Relaxed point defects in Ta5Ge3 (I4/mcm)

Each is one defect in a periodic cell, named by the atoms that it adds and removes. Nearby atoms may have rearranged, and its site needn't be the most stable one. Unless it was free, the lattice is the bulk crystal's, which may come from another functional.

One Ta vacancy (Ge18Ta29), relaxed in r2SCAN:
47
Lattice="0 10.1063 0 -10.1063 0 0 5.0531 -5.0531 7.7395" pbc="T T T"
Ge -1.635 3.419 0.131
Ge -8.472 6.688 0.131
Ta -5.053 0 1.29
Ge 0 0 1.29
Ge -5.053 5.053 1.29
Ge -8.472 3.419 2.449
Ge -1.635 6.688 2.449
Ge -6.714 -1.661 2.593
Ta -2.261 -0.764 2.605
Ta -7.845 0.764 2.605
Ge -3.392 1.661 2.593
Ta -0.783 2.227 2.602
Ta -5.817 2.792 2.605
Ta -2.826 4.27 2.602
Ta -7.28 5.837 2.602
Ta -4.289 7.314 2.605
Ta 0.783 7.879 2.602
Ta 0 5.053 3.695
Ge 0 0 3.873
Ge -5.053 5.053 3.873
Ta -5.053 0 3.952
Ta -0.765 -2.245 5.133
Ta 0.765 2.245 5.133
Ge -1.67 3.384 5.111
Ta 2.808 4.289 5.133
Ta -2.808 5.818 5.133
Ge 1.67 6.723 5.111
Ta -5.818 -2.808 5.187
Ge -3.384 -1.67 5.208
Ta 2.245 -0.765 5.187
Ta -2.245 0.765 5.187
Ge 3.384 1.67 5.208
Ta -4.289 2.808 5.187
Ge 0 0 6.446
Ge -5.053 5.053 6.446
Ta 0 5.053 6.367
Ta -5.053 0 6.625
Ta 2.792 -4.289 7.714
Ge -1.661 -3.392 7.726
Ta -4.27 -2.826 7.718
Ta 0.764 -2.261 7.714
Ta -2.227 -0.783 7.718
Ta 2.227 0.783 7.718
Ta -0.764 2.261 7.714
Ta 4.27 2.826 7.718
Ge 1.661 3.392 7.726
Ta -2.792 4.289 7.714
